Relaxed structures from a DFT study of Ir on Si's site in SiC (P63mc)

They can include metastable forms and reference structures, such as a clean host or a free molecule. Learned potentials proposed many of the starting structures, and made any amorphous part.

A periodic cell (C48IrSi47, net moment 1 μB), relaxed in DD-RSH-CAM:
96
Lattice="0 0 10.0772 9.2335 5.3309 0 0 10.6619 0" pbc="T T T"
Si 3.079 5.331 -0.001
Si 4.62 13.322 -0.001
C 7.587 8.011 1.817
C 9.195 15.885 1.814
C 1.62 2.709 1.891
C 0 5.318 1.887
C 3.081 5.338 1.886
C 6.141 5.318 1.881
C 1.532 7.981 1.879
C 4.593 7.999 1.88
C 3.07 10.662 1.886
C 6.142 10.658 1.88
C 4.627 13.32 1.885
C 7.688 13.3 1.88
Si 4.608 4.434 2.518
Si 1.55 4.461 2.54
Si 3.071 7.107 2.515
Si 6.117 7.091 2.51
Ir 9.214 7.091 2.505
Si 1.541 9.754 2.514
Si 4.606 9.768 2.515
Si 7.683 9.779 2.515
Si 3.103 12.433 2.54
Si 6.155 12.427 2.515
Si 9.226 12.427 2.515
Si 7.664 15.073 2.509
C 1.55 4.449 4.426
C 4.619 4.44 4.411
C 0.003 7.103 4.409
C 3.083 7.108 4.409
C 6.161 7.108 4.404
C 1.54 9.77 4.406
C 4.617 9.773 4.409
C 7.695 9.771 4.407
C 3.091 12.439 4.426
C 6.161 12.438 4.409
C 7.699 15.104 4.404
C 0.043 1.8 4.532
Si 0.004 5.327 5.037
Si 3.087 5.335 5.04
Si 6.16 5.33 5.029
Si 1.543 7.992 5.029
Si 4.621 7.997 5.03
Si 7.698 8.004 5.047
Si 0.011 10.656 5.046
Si 3.08 10.661 5.037
Si 6.157 10.662 5.029
Si 4.627 13.328 5.04
Si 7.7 13.325 5.03
Si 1.571 2.681 5.074
C 0.001 5.328 6.924
C 3.085 5.331 6.927
C 6.155 5.327 6.915
C 1.542 7.989 6.916
C 4.616 7.995 6.917
C 7.692 7.998 6.933
C 0.004 10.653 6.932
C 3.079 10.658 6.924
C 6.155 10.663 6.916
C 4.624 13.327 6.927
C 7.696 13.321 6.917
C 1.559 2.673 6.955
Si 7.691 6.214 7.543
Si 0.003 8.871 7.545
Si 6.149 8.889 7.545
Si 0.006 3.553 7.559
Si 3.093 3.558 7.568
Si 1.543 6.215 7.554
Si 4.621 6.22 7.552
Si 3.078 8.882 7.551
Si 1.545 11.549 7.558
Si 4.618 11.549 7.554
Si 7.696 11.546 7.552
Si 6.162 14.213 7.552
C 1.539 6.21 9.449
C 4.617 6.219 9.448
C 7.683 6.209 9.429
C 0 8.861 9.427
C 3.072 8.883 9.447
C 6.139 8.891 9.429
C 4.612 11.548 9.449
C 7.694 11.54 9.447
C 6.159 14.21 9.447
C 3.089 3.556 9.458
C 9.23 8.878 9.453
C 1.535 11.544 9.452
Si 7.675 7.986 10.032
Si 9.217 15.975 10.032
Si 1.54 2.662 10.067
Si 6.151 5.324 10.068
Si 1.535 7.988 10.066
Si 4.61 7.996 10.068
Si 3.072 10.659 10.074
Si 6.15 10.658 10.067
Si 9.232 10.653 10.075
Si 7.694 13.316 10.068

A periodic cell (C48IrSi47, charge -1, net moment 2 μB), relaxed in DD-RSH-CAM:
96
Lattice="0 0 10.0772 9.2335 5.3309 0 0 10.6619 0" pbc="T T T"
Si 1.545 2.672 0
Si 4.618 2.668 0.001
Si 3.081 5.332 0.003
Si 6.157 5.331 0.001
Si 1.534 7.996 -0.001
Si 4.618 8 0.003
Si 3.072 10.663 0.001
Si 9.232 10.658 0.001
Si 7.699 13.326 0.004
C 1.671 2.749 1.84
C 7.585 8.022 1.824
C 9.195 15.881 1.832
C 0.001 5.329 1.889
C 6.144 5.322 1.887
C 3.086 5.356 1.891
C 1.533 7.991 1.888
C 4.598 7.998 1.89
C 3.074 10.665 1.889
C 6.146 10.659 1.887
C 4.639 13.322 1.889
C 7.683 13.308 1.892
Ir 0.006 1.78 2.497
Si 3.091 1.79 2.521
Si 4.609 4.439 2.515
Si 1.556 4.452 2.522
Si 3.072 7.117 2.515
Si 6.144 7.1 2.518
Si 1.53 9.769 2.517
Si 4.608 9.769 2.514
Si 7.688 9.769 2.514
Si 6.157 12.427 2.515
Si 9.224 12.436 2.515
Si 7.681 15.094 2.523
C 3.082 1.78 4.417
C 1.543 4.446 4.418
C 4.614 4.441 4.412
C 3.075 7.109 4.41
C 6.153 7.107 4.415
C 1.533 9.775 4.413
C 4.615 9.772 4.411
C 7.694 9.765 4.411
C 6.155 12.434 4.41
C 9.232 12.438 4.412
C 7.693 15.099 4.418
C 0.01 1.778 4.57
Si 0.001 5.326 5.032
Si 3.078 5.332 5.038
Si 6.157 5.331 5.033
Si 1.538 7.998 5.032
Si 4.616 7.995 5.033
Si 3.075 10.665 5.032
Si 6.157 10.658 5.031
Si 4.618 13.326 5.037
Si 7.693 13.325 5.035
Si 1.542 2.667 5.06
Si 9.228 5.339 5.056
Si 7.701 7.985 5.053
C 0 5.331 6.921
C 3.081 5.336 6.925
C 6.156 5.33 6.922
C 1.542 7.994 6.92
C 4.614 7.995 6.921
C 7.681 8.006 6.944
C 0.003 10.643 6.947
C 3.077 10.661 6.922
C 6.155 10.665 6.919
C 4.623 13.326 6.924
C 7.694 13.324 6.923
C 1.56 2.677 6.95
Si 1.542 0.892 7.562
Si 0.004 3.554 7.56
Si 3.094 3.562 7.565
Si 1.54 6.218 7.557
Si 4.62 6.221 7.558
Si 7.696 6.218 7.555
Si 0.003 8.872 7.561
Si 3.079 8.886 7.557
Si 6.146 8.892 7.558
Si 7.695 11.549 7.557
Si 4.617 11.55 7.557
Si 6.16 14.215 7.559
C 0.003 3.561 9.448
C 3.098 3.566 9.44
C 7.688 6.215 9.441
C 0.002 8.869 9.439
C 6.143 8.893 9.436
C 1.541 6.218 9.453
C 4.619 6.224 9.453
C 3.076 8.883 9.452
C 7.691 11.549 9.452
C 1.544 11.551 9.451
C 4.616 11.552 9.453
C 6.162 14.214 9.454
Si 9.228 5.331 10.063
Si 7.692 7.993 10.058
Si 6.152 10.657 10.075

A periodic cell (C48IrSi47, charge -2, net moment 3 μB), relaxed in DD-RSH-CAM:
96
Lattice="0 0 10.0772 9.2335 5.3309 0 0 10.6619 0" pbc="T T T"
Si 1.544 2.668 0.005
Si 4.618 2.671 0.009
Si -0.001 5.324 0.003
Si 3.084 5.329 0.008
Si 6.163 5.335 0.005
Si 1.535 7.992 0.008
Si 4.618 8.002 0.008
Si 7.688 8 0.004
Si -0.001 10.655 0.004
Si 3.071 10.665 0.004
Si 6.15 10.661 0.009
Si 7.7 13.326 0.008
C 1.682 2.747 1.826
C 7.549 8.078 1.824
C 9.231 15.827 1.825
C 3.089 5.35 1.894
C 6.153 5.33 1.889
C 1.549 7.973 1.894
C 4.592 8 1.893
C 3.078 10.659 1.887
C 6.14 10.682 1.894
C 9.232 10.663 1.887
C 4.64 13.327 1.894
C 7.685 13.305 1.893
Si 3.072 1.786 2.511
Si 1.544 4.432 2.511
Si 4.614 4.441 2.511
Si 3.076 7.108 2.513
Si 6.159 7.118 2.51
Ir 9.232 7.108 2.508
Si 1.525 9.77 2.511
Si 4.612 9.774 2.511
Si 7.685 9.763 2.51
Si 6.155 12.438 2.512
Si 9.231 12.435 2.511
Si 7.705 15.102 2.511
C 3.077 1.779 4.413
C 1.54 4.44 4.413
C 4.615 4.441 4.413
C 0 7.107 4.411
C 3.079 7.105 4.411
C 6.153 7.111 4.413
C 1.538 9.767 4.413
C 4.616 9.774 4.412
C 7.689 9.775 4.413
C 6.154 12.44 4.411
C 7.696 15.1 4.413
C 9.231 7.106 4.586
Si 0.001 0.011 5.048
Si 4.612 2.663 5.032
Si 0 5.324 5.027
Si 3.074 5.328 5.032
Si 6.162 5.334 5.026
Si 1.541 7.995 5.032
Si 4.618 7.996 5.03
Si 7.705 7.991 5.048
Si 3.072 10.664 5.027
Si 6.157 10.663 5.032
Si 7.695 13.328 5.03
Si 1.527 2.658 5.051
C 1.558 2.675 6.949
C 4.622 2.668 6.922
C 3.083 5.334 6.922
C 6.158 5.332 6.92
C 1.542 7.988 6.922
C 4.612 7.997 6.921
C 7.674 8.009 6.946
C 0.001 10.637 6.946
C 3.076 10.66 6.92
C 6.15 10.668 6.922
C 9.231 10.661 6.92
C 7.693 13.323 6.92
Si 1.537 0.888 7.562
Si 0 3.552 7.562
Si 3.09 3.56 7.566
Si 6.16 3.556 7.558
Si 1.54 6.213 7.557
Si 4.621 6.222 7.559
Si 7.7 6.222 7.56
Si 0.002 8.869 7.563
Si 3.076 8.884 7.558
Si 6.144 8.894 7.564
Si 7.694 11.548 7.558
Si 4.612 11.554 7.558
C 0.001 3.559 9.448
C 3.099 3.566 9.438
C 7.692 6.218 9.446
C 0.003 8.862 9.435
C 6.137 8.899 9.436
C 1.544 11.548 9.448
C 1.544 6.215 9.452
C 4.62 6.226 9.453
C 3.074 8.883 9.453
C 7.692 11.548 9.453
C 4.616 11.557 9.452
C 6.163 14.216 9.453

A periodic cell (C48IrSi47, charge +3, net moment 2 μB), relaxed in DD-RSH-CAM:
96
Lattice="0 0 10.0772 9.2335 5.3309 0 0 10.6619 0" pbc="T T T"
Si 6.154 5.329 -0.001
C 1.584 2.692 1.882
C 4.618 2.667 1.883
C 3.081 5.333 1.883
C 6.15 5.328 1.893
C 1.533 7.997 1.881
C 4.61 7.995 1.884
C 7.645 8.006 1.858
C 3.084 10.651 1.885
C 6.152 10.658 1.881
C 9.228 10.672 1.885
C 7.69 13.322 1.884
C 9.215 15.947 1.859
Ir 0.004 1.78 2.504
Si 4.609 4.438 2.528
Si 1.538 4.504 2.535
Si 3.078 7.111 2.524
Si 6.106 7.085 2.546
Si 1.582 9.746 2.533
Si 4.624 9.765 2.523
Si 7.692 9.824 2.533
Si 3.13 12.406 2.535
Si 6.158 12.436 2.525
Si 9.23 12.449 2.523
Si 7.649 15.073 2.546
C 1.535 4.449 4.414
C 4.615 4.441 4.415
C 3.078 7.105 4.41
C 6.152 7.106 4.424
C 1.546 9.764 4.412
C 4.617 9.77 4.412
C 7.689 9.783 4.412
C 3.082 12.432 4.413
C 6.153 12.44 4.41
C 9.231 12.441 4.412
C 7.691 15.101 4.424
C 9.231 7.106 4.454
Si 4.622 2.667 5.043
Si 3.082 5.335 5.043
Si 1.536 7.982 5.042
Si 4.602 7.999 5.046
Si 3.082 10.654 5.047
Si 6.142 10.668 5.043
Si 9.228 10.669 5.046
Si 7.689 13.314 5.046
Si 1.588 2.694 5.053
Si 6.146 5.325 5.054
Si 7.65 8.03 5.055
Si 0.007 10.606 5.055
C 1.538 2.664 6.923
C 4.618 2.666 6.925
C -0.001 5.337 6.925
C 3.079 5.331 6.925
C 6.156 5.33 6.931
C 1.542 7.994 6.923
C 4.618 7.994 6.926
C 7.697 7.998 6.928
C 0.004 10.661 6.927
C 3.084 10.657 6.925
C 6.156 10.665 6.924
C 7.694 13.328 6.926
Si 9.232 8.893 7.548
Si 1.545 11.545 7.548
Si 3.085 3.558 7.556
Si 1.538 6.216 7.562
Si 4.613 6.217 7.565
Si 7.688 6.215 7.551
Si 3.074 8.881 7.562
Si 6.143 8.889 7.555
Si 7.69 11.548 7.563
Si 4.614 11.551 7.562
Si 6.152 14.213 7.565
Si 9.231 14.202 7.554
C 0.006 3.562 9.443
C 7.695 6.219 9.444
C 0.001 8.876 9.449
C 6.149 8.89 9.45
C 1.55 11.55 9.442
C 3.085 3.558 9.456
C 6.157 3.555 9.455
C 1.54 6.22 9.451
C 4.619 6.218 9.455
C 3.08 8.883 9.451
C 4.618 11.55 9.452
C 7.694 11.552 9.452
Si 1.545 2.668 10.016
Si 7.696 8.004 10.01
Si 0.007 10.658 10.01
Si 0.003 5.343 10.072
Si 3.081 5.34 10.074
Si 1.546 7.995 10.07
Si 4.616 7.994 10.074
Si 3.09 10.657 10.072
Si 6.159 10.668 10.071
Si 4.626 13.325 10.074
Si 7.693 13.327 10.074

A periodic cell (C48IrSi47, charge -3, net moment 2 μB), relaxed in DD-RSH-CAM:
96
Lattice="0 0 10.0772 9.2335 5.3309 0 0 10.6619 0" pbc="T T T"
Si 1.515 2.652 0.037
Si 4.613 2.672 0.01
Si 0 5.318 0.004
Si 3.082 5.323 0.009
Si 6.164 5.336 0.002
Si 9.229 5.358 0.024
Si 1.531 7.998 0.007
Si 4.623 8.005 0.008
Si 7.716 7.98 0.022
Si 3.067 10.669 0.004
Si 6.153 10.653 0.007
Si 7.705 13.328 0.008
C 1.689 2.752 1.835
C 7.534 8.08 1.81
C 9.226 15.812 1.813
C -0.001 5.33 1.889
C 6.151 5.327 1.886
C 3.087 5.352 1.894
C 1.546 7.973 1.894
C 4.589 8.001 1.894
C 3.076 10.662 1.889
C 6.139 10.679 1.894
C 4.641 13.325 1.894
C 7.684 13.301 1.894
Si 3.064 1.792 2.516
Si 1.544 4.423 2.516
Si 4.611 4.44 2.506
Si 3.074 7.11 2.508
Si 6.163 7.12 2.505
Ir 9.219 7.101 2.488
Si 1.516 9.776 2.509
Si 4.611 9.774 2.509
Si 7.687 9.75 2.507
Si 6.154 12.434 2.508
Si 9.231 12.434 2.51
Si 7.709 15.105 2.506
C 3.082 1.779 4.418
C 1.543 4.444 4.418
C 4.615 4.441 4.409
C 0 7.106 4.412
C 3.078 7.109 4.41
C 6.154 7.11 4.409
C 1.538 9.771 4.411
C 4.615 9.774 4.412
C 7.69 9.773 4.411
C 6.158 12.44 4.41
C 7.696 15.103 4.41
C 0.01 1.781 4.614
Si 0.003 0.025 5.044
Si -0.001 5.321 5.026
Si 3.076 5.33 5.031
Si 6.164 5.335 5.023
Si 1.54 8.001 5.029
Si 4.621 7.994 5.029
Si 7.719 7.985 5.041
Si 3.071 10.666 5.027
Si 6.16 10.661 5.028
Si 4.616 13.326 5.032
Si 7.696 13.333 5.03
Si 1.524 2.656 5.052
C -0.001 5.328 6.919
C 3.081 5.334 6.921
C 6.154 5.331 6.916
C 1.54 7.988 6.919
C 4.609 7.998 6.92
C 7.67 8.011 6.942
C 0.001 10.635 6.944
C 3.078 10.662 6.92
C 6.151 10.667 6.918
C 4.624 13.329 6.922
C 7.694 13.321 6.921
C 1.567 2.681 6.951
Si 1.536 0.891 7.565
Si 0.001 3.547 7.563
Si 3.092 3.561 7.577
Si 6.161 3.557 7.559
Si 1.54 6.214 7.56
Si 4.62 6.221 7.559
Si 7.699 6.221 7.557
Si 0.002 8.872 7.569
Si 3.073 8.887 7.559
Si 6.144 8.892 7.567
Si 7.695 11.546 7.558
Si 4.615 11.554 7.56
C 0.002 3.564 9.441
C 3.096 3.564 9.443
C 7.684 6.213 9.433
C 0.004 8.866 9.432
C 6.141 8.897 9.431
C 1.548 11.547 9.444
C 1.544 6.216 9.454
C 4.62 6.227 9.453
C 3.075 8.885 9.453
C 7.694 11.547 9.452
C 4.617 11.556 9.454
C 6.164 14.215 9.453

A periodic cell (C48IrSi47, charge +2, net moment 1 μB), relaxed in DD-RSH-CAM:
96
Lattice="0 0 10.0772 9.2335 5.3309 0 0 10.6619 0" pbc="T T T"
C 1.569 2.688 1.837
C 4.612 2.67 1.876
C 0.003 5.338 1.879
C 3.08 5.327 1.877
C 6.149 5.327 1.879
C 1.543 7.989 1.876
C 4.611 8.001 1.877
C 7.647 8.045 1.866
C 0.016 10.597 1.871
C 3.086 10.661 1.877
C 6.15 10.669 1.876
C 7.695 13.319 1.878
Si 4.609 4.439 2.521
Si 1.541 4.492 2.536
Si 0.003 7.115 2.52
Si 3.08 7.105 2.519
Si 6.108 7.084 2.526
Ir 9.226 7.104 2.495
Si 1.591 9.741 2.532
Si 4.624 9.773 2.518
Si 7.691 9.834 2.534
Si 3.121 12.415 2.534
Si 6.154 12.441 2.519
Si 7.65 15.075 2.526
C 0.003 1.779 4.446
C 1.542 4.447 4.414
C 4.616 4.442 4.409
C 0.001 7.107 4.41
C 3.079 7.106 4.407
C 6.144 7.105 4.408
C 1.544 9.769 4.413
C 4.617 9.775 4.409
C 7.692 9.779 4.415
C 3.085 12.438 4.412
C 6.155 12.44 4.407
C 7.687 15.096 4.409
Si 1.582 2.688 5.049
Si 4.625 2.67 5.04
Si 0.002 5.335 5.043
Si 3.086 5.335 5.041
Si 6.148 5.327 5.041
Si 1.539 7.985 5.041
Si 4.604 8.004 5.038
Si 7.64 8.017 5.049
Si 3.084 10.661 5.042
Si 6.146 10.668 5.041
Si 7.694 13.312 5.039
Si 9.226 15.933 5.049
C 0 0.003 6.92
C 1.54 2.666 6.923
C 0.001 5.335 6.922
C 3.08 5.333 6.923
C 6.152 5.329 6.921
C 1.542 7.995 6.924
C 4.617 7.996 6.922
C 7.696 7.995 6.921
C 3.083 10.66 6.921
C 6.155 10.666 6.924
C 4.62 13.328 6.922
C 7.695 13.328 6.922
Si 0.002 3.562 7.537
Si 3.089 3.56 7.544
Si 7.686 6.214 7.539
Si 0.002 8.874 7.544
Si 6.147 8.892 7.543
Si 1.549 11.547 7.537
Si 1.542 6.217 7.553
Si 4.617 6.22 7.552
Si 3.079 8.886 7.552
Si 7.696 11.55 7.552
Si 4.617 11.554 7.552
Si 6.157 14.215 7.552
C 3.086 3.559 9.44
C 1.54 6.218 9.446
C 4.617 6.221 9.447
C 7.69 6.216 9.436
C 0.001 8.878 9.447
C 3.079 8.885 9.446
C 6.149 8.89 9.445
C 9.231 8.891 9.434
C 1.543 11.545 9.434
C 4.617 11.552 9.446
C 7.695 11.551 9.446
C 6.157 14.215 9.447
Si 1.543 2.667 9.998
Si 7.689 7.996 10.005
Si 9.232 15.99 10.007
Si 0 5.338 10.062
Si 3.077 5.334 10.062
Si 6.147 5.326 10.062
Si 1.545 7.992 10.063
Si 4.611 7.994 10.063
Si 3.085 10.658 10.061
Si 6.155 10.669 10.063
Si 4.619 13.325 10.061
Si 7.689 13.323 10.064

A periodic cell (C48IrSi47, charge +1), relaxed in HSE06:
96
Lattice="0 0 10.0772 9.2335 5.3309 0 0 10.6619 0" pbc="T T T"
C 1.605 2.703 1.847
C 7.615 8.042 1.845
C 0 10.574 1.847
C 4.622 2.669 1.877
C 0 5.336 1.88
C 3.084 5.334 1.877
C 6.152 5.328 1.884
C 1.54 7.985 1.876
C 4.604 8 1.877
C 3.082 10.659 1.879
C 6.146 10.67 1.876
C 7.692 13.315 1.878
Si 4.612 4.44 2.518
Si 1.542 4.481 2.527
Si 3.077 7.107 2.517
Si 6.117 7.095 2.525
Ir 9.228 7.108 2.496
Si 1.571 9.747 2.525
Si 4.618 9.77 2.514
Si 7.687 9.815 2.525
Si 3.113 12.422 2.526
Si 6.155 12.439 2.517
Si 9.231 12.442 2.515
Si 7.665 15.078 2.526
C 1.542 4.447 4.411
C 4.616 4.442 4.408
C 0 7.108 4.407
C 3.078 7.107 4.406
C 6.149 7.108 4.411
C 1.542 9.767 4.41
C 4.617 9.773 4.406
C 7.691 9.779 4.41
C 3.084 12.438 4.41
C 6.155 12.439 4.406
C 7.691 15.098 4.411
C 9.232 7.107 4.496
Si 1.566 2.68 5.047
Si 0 5.335 5.037
Si 3.083 5.335 5.036
Si 6.153 5.329 5.037
Si 1.541 7.99 5.035
Si 4.611 7.999 5.035
Si 7.668 8.012 5.047
Si 0.001 10.631 5.047
Si 3.082 10.659 5.037
Si 6.151 10.666 5.035
Si 4.623 13.33 5.036
Si 7.694 13.321 5.035
C 1.543 2.667 6.928
C 0.001 5.333 6.919
C 3.08 5.333 6.92
C 6.155 5.33 6.92
C 1.541 7.994 6.919
C 4.614 7.996 6.92
C 7.692 7.999 6.929
C 0.001 10.657 6.929
C 3.08 10.661 6.919
C 6.155 10.664 6.919
C 4.62 13.327 6.92
C 7.694 13.325 6.92
Si 0.001 3.561 7.544
Si 3.088 3.559 7.546
Si 7.691 6.216 7.544
Si 0.002 8.874 7.545
Si 6.147 8.891 7.545
Si 1.546 11.547 7.544
Si 1.541 6.219 7.551
Si 4.619 6.221 7.551
Si 3.078 8.884 7.551
Si 7.695 11.549 7.551
Si 4.618 11.552 7.551
Si 6.159 14.215 7.551
C 0.001 3.558 9.439
C 3.09 3.561 9.44
C 6.158 3.555 9.447
C 1.54 6.218 9.445
C 4.619 6.221 9.447
C 7.692 6.218 9.439
C 0 8.871 9.438
C 3.077 8.887 9.445
C 6.144 8.892 9.438
C 1.543 11.548 9.439
C 7.696 11.548 9.445
C 4.616 11.552 9.445
Si 1.544 2.668 10.021
Si 7.686 8.001 10.021
Si 0 10.652 10.022
Si 0 5.334 10.067
Si 3.079 5.335 10.066
Si 6.153 5.329 10.069
Si 1.542 7.993 10.065
Si 4.612 7.996 10.067
Si 3.08 10.66 10.067
Si 6.154 10.667 10.065
Si 4.621 13.326 10.066
Si 7.692 13.323 10.067

A periodic cell (C48IrSi47, atomic moments summing to 0.6 μB), relaxed in HSE06:
96
Lattice="0 0 10.0772 9.2335 5.3309 0 0 10.6619 0" pbc="T T T"
Si 3.076 5.33 0.001
Si 4.617 13.322 0.001
C 7.581 8.012 1.813
C 9.194 15.88 1.811
C 1.628 2.715 1.888
C 3.076 5.339 1.888
C 6.135 5.314 1.881
C 1.533 7.985 1.882
C 4.594 7.995 1.883
C 3.076 10.659 1.888
C 6.146 10.657 1.883
C 9.232 10.655 1.887
C 4.627 13.317 1.887
C 7.686 13.302 1.883
Si 4.602 4.431 2.517
Si 1.546 4.46 2.54
Si 3.07 7.107 2.514
Si 6.12 7.088 2.508
Ir 9.216 7.093 2.504
Si 1.54 9.76 2.512
Si 4.612 9.765 2.515
Si 7.687 9.774 2.513
Si 3.101 12.432 2.539
Si 6.155 12.426 2.514
Si 9.226 12.432 2.515
Si 7.663 15.077 2.508
C 4.616 4.439 4.411
C 1.549 4.451 4.427
C 0.003 7.106 4.409
C 3.082 7.109 4.408
C 6.158 7.105 4.404
C 1.542 9.77 4.405
C 4.62 9.772 4.409
C 7.694 9.772 4.406
C 3.094 12.44 4.426
C 6.162 12.438 4.407
C 7.699 15.102 4.403
C 0.043 1.8 4.531
Si 0.002 5.33 5.036
Si 3.086 5.336 5.041
Si 6.158 5.327 5.028
Si 1.544 7.993 5.031
Si 4.62 7.996 5.032
Si 7.697 8.002 5.041
Si 0.011 10.657 5.04
Si 3.082 10.661 5.036
Si 6.158 10.663 5.032
Si 4.629 13.326 5.042
Si 7.699 13.325 5.033
Si 1.571 2.681 5.069
C 0.001 5.329 6.923
C 3.083 5.331 6.928
C 6.155 5.326 6.914
C 1.544 7.991 6.918
C 4.617 7.993 6.918
C 7.691 7.998 6.927
C 0.005 10.652 6.927
C 3.079 10.658 6.923
C 6.155 10.662 6.918
C 4.622 13.327 6.928
C 7.696 13.323 6.919
C 1.56 2.674 6.952
Si 7.693 6.213 7.539
Si 0.004 8.871 7.546
Si 6.15 8.888 7.547
Si 0.005 3.553 7.555
Si 3.092 3.559 7.57
Si 1.542 6.216 7.554
Si 4.621 6.218 7.554
Si 3.08 8.882 7.554
Si 4.618 11.549 7.555
Si 7.695 11.546 7.553
Si 1.545 11.55 7.555
Si 6.16 14.213 7.554
C 4.615 6.218 9.449
C 7.682 6.206 9.425
C 0 8.862 9.428
C 3.076 8.881 9.45
C 6.141 8.889 9.429
C 9.23 8.881 9.449
C 1.538 11.544 9.449
C 7.692 11.544 9.449
C 6.156 14.209 9.45
C 3.085 3.556 9.459
C 1.538 6.213 9.45
C 4.615 11.548 9.451
Si 7.677 7.983 10.03
Si 9.219 15.977 10.03
Si 1.536 2.661 10.067
Si 6.151 5.324 10.069
Si 1.536 7.991 10.069
Si 4.614 7.994 10.071
Si 3.074 10.658 10.075
Si 6.152 10.656 10.07
Si 9.231 10.654 10.075
Si 7.694 13.319 10.071

A periodic cell (C48IrSi47, charge -1, atomic moments summing to 1.2 μB), relaxed in HSE06:
96
Lattice="0 0 10.0772 9.2335 5.3309 0 0 10.6619 0" pbc="T T T"
Si 4.618 2.668 0.001
Si 3.082 5.332 0.003
Si 6.158 5.332 0.001
Si 1.534 7.995 -0.001
Si 4.618 8 0.003
Si 3.071 10.663 0.001
Si 9.231 10.658 0.001
Si 7.699 13.325 0.005
C 1.678 2.754 1.838
C 7.578 8.028 1.821
C 9.195 15.871 1.831
C 0.001 5.33 1.889
C 6.144 5.322 1.887
C 3.087 5.356 1.89
C 1.533 7.989 1.888
C 4.597 7.998 1.89
C 3.074 10.665 1.89
C 6.144 10.661 1.886
C 4.639 13.324 1.888
C 7.682 13.306 1.891
Ir 0.012 1.783 2.502
Si 3.094 1.79 2.522
Si 4.61 4.44 2.515
Si 1.556 4.455 2.522
Si 3.072 7.117 2.515
Si 6.143 7.1 2.518
Si 1.531 9.766 2.518
Si 4.607 9.769 2.514
Si 7.687 9.772 2.513
Si 6.156 12.427 2.515
Si 9.224 12.436 2.515
Si 7.68 15.092 2.523
C 3.083 1.78 4.417
C 1.544 4.447 4.418
C 4.615 4.441 4.412
C 3.075 7.109 4.41
C 6.152 7.107 4.414
C 1.534 9.774 4.414
C 4.614 9.772 4.411
C 7.693 9.766 4.41
C 6.154 12.434 4.411
C 9.232 12.437 4.412
C 7.693 15.098 4.419
C 0.011 1.778 4.577
Si 0 5.325 5.032
Si 3.079 5.332 5.038
Si 6.158 5.331 5.033
Si 1.538 7.997 5.033
Si 4.616 7.995 5.033
Si 3.075 10.665 5.032
Si 6.157 10.658 5.031
Si 4.619 13.327 5.037
Si 7.693 13.323 5.035
Si 1.543 2.668 5.061
Si 9.229 5.337 5.056
Si 7.701 7.986 5.052
C 0 5.331 6.921
C 3.082 5.336 6.925
C 6.156 5.33 6.922
C 1.542 7.993 6.921
C 4.613 7.995 6.921
C 7.681 8.005 6.944
C 0.003 10.642 6.948
C 3.077 10.661 6.922
C 6.154 10.665 6.919
C 4.624 13.327 6.924
C 7.694 13.323 6.923
C 1.56 2.677 6.951
Si 1.542 0.892 7.562
Si 0.004 3.554 7.559
Si 3.095 3.562 7.564
Si 1.54 6.218 7.557
Si 4.62 6.221 7.558
Si 7.696 6.218 7.554
Si 0.003 8.871 7.561
Si 3.078 8.886 7.557
Si 6.146 8.892 7.556
Si 7.695 11.548 7.557
Si 4.616 11.551 7.556
Si 6.16 14.215 7.559
C 0.003 3.561 9.447
C 3.098 3.566 9.44
C 7.688 6.215 9.44
C 0.001 8.868 9.438
C 6.141 8.894 9.434
C 1.541 6.218 9.453
C 4.62 6.224 9.453
C 3.075 8.883 9.452
C 7.691 11.548 9.452
C 1.544 11.551 9.451
C 4.615 11.553 9.453
C 6.162 14.214 9.454
Si 1.544 2.672 10.076
Si 9.228 5.33 10.063
Si 7.691 7.994 10.056
Si 6.151 10.657 10.075

A periodic cell (C48IrSi47, charge -2, atomic moments summing to 1.7 μB), relaxed in HSE06:
96
Lattice="0 0 10.0772 9.2335 5.3309 0 0 10.6619 0" pbc="T T T"
Si 1.544 2.668 0.004
Si 4.618 2.671 0.009
Si -0.001 5.323 0.004
Si 3.084 5.329 0.009
Si 6.163 5.335 0.006
Si 1.535 7.992 0.009
Si 4.618 8.002 0.009
Si 7.689 7.999 0.002
Si -0.001 10.655 0.003
Si 3.071 10.665 0.004
Si 6.15 10.661 0.009
Si 7.7 13.325 0.008
C 1.687 2.751 1.824
C 7.545 8.08 1.821
C 9.231 15.822 1.822
C 6.152 5.329 1.889
C 3.089 5.35 1.894
C 1.549 7.973 1.894
C 4.591 8 1.893
C 3.079 10.659 1.887
C 6.14 10.682 1.894
C 9.232 10.664 1.887
C 4.64 13.328 1.894
C 7.685 13.305 1.893
Si 3.073 1.785 2.511
Si 1.544 4.433 2.511
Si 4.614 4.441 2.512
Si 3.076 7.108 2.513
Si 6.158 7.118 2.511
Ir 9.232 7.108 2.508
Si 1.526 9.77 2.511
Si 4.612 9.774 2.512
Si 7.686 9.764 2.511
Si 6.155 12.438 2.513
Si 9.232 12.435 2.511
Si 7.704 15.102 2.511
C 3.078 1.779 4.413
C 1.542 4.441 4.413
C 4.615 4.441 4.413
C 0.001 7.106 4.412
C 3.079 7.105 4.412
C 6.152 7.111 4.413
C 1.538 9.765 4.414
C 4.615 9.774 4.412
C 7.688 9.776 4.413
C 6.154 12.44 4.412
C 7.695 15.099 4.414
C 9.231 7.106 4.591
Si 0.001 0.01 5.047
Si 4.613 2.663 5.033
Si 0 5.323 5.027
Si 3.074 5.328 5.033
Si 6.162 5.334 5.026
Si 1.541 7.995 5.032
Si 4.617 7.996 5.031
Si 7.705 7.992 5.047
Si 3.071 10.665 5.027
Si 6.156 10.663 5.032
Si 7.695 13.327 5.03
Si 1.528 2.658 5.05
C 1.558 2.676 6.949
C 4.623 2.668 6.923
C 3.084 5.334 6.923
C 6.158 5.332 6.92
C 1.542 7.987 6.923
C 4.612 7.997 6.921
C 7.674 8.009 6.946
C 0.001 10.637 6.945
C 3.076 10.66 6.921
C 6.15 10.668 6.923
C 9.232 10.661 6.92
C 7.693 13.322 6.921
Si 1.537 0.888 7.561
Si 0 3.552 7.56
Si 3.09 3.56 7.565
Si 6.161 3.556 7.558
Si 1.541 6.212 7.557
Si 4.622 6.222 7.558
Si 7.7 6.222 7.559
Si 0.002 8.869 7.562
Si 3.075 8.884 7.558
Si 6.144 8.894 7.563
Si 7.694 11.547 7.558
Si 4.612 11.554 7.558
C 0.001 3.56 9.446
C 3.099 3.566 9.437
C 7.691 6.217 9.445
C 0.003 8.861 9.434
C 6.137 8.899 9.435
C 1.544 11.548 9.446
C 1.544 6.215 9.452
C 4.62 6.225 9.453
C 3.074 8.883 9.453
C 7.691 11.548 9.453
C 4.615 11.556 9.452
C 6.163 14.216 9.453
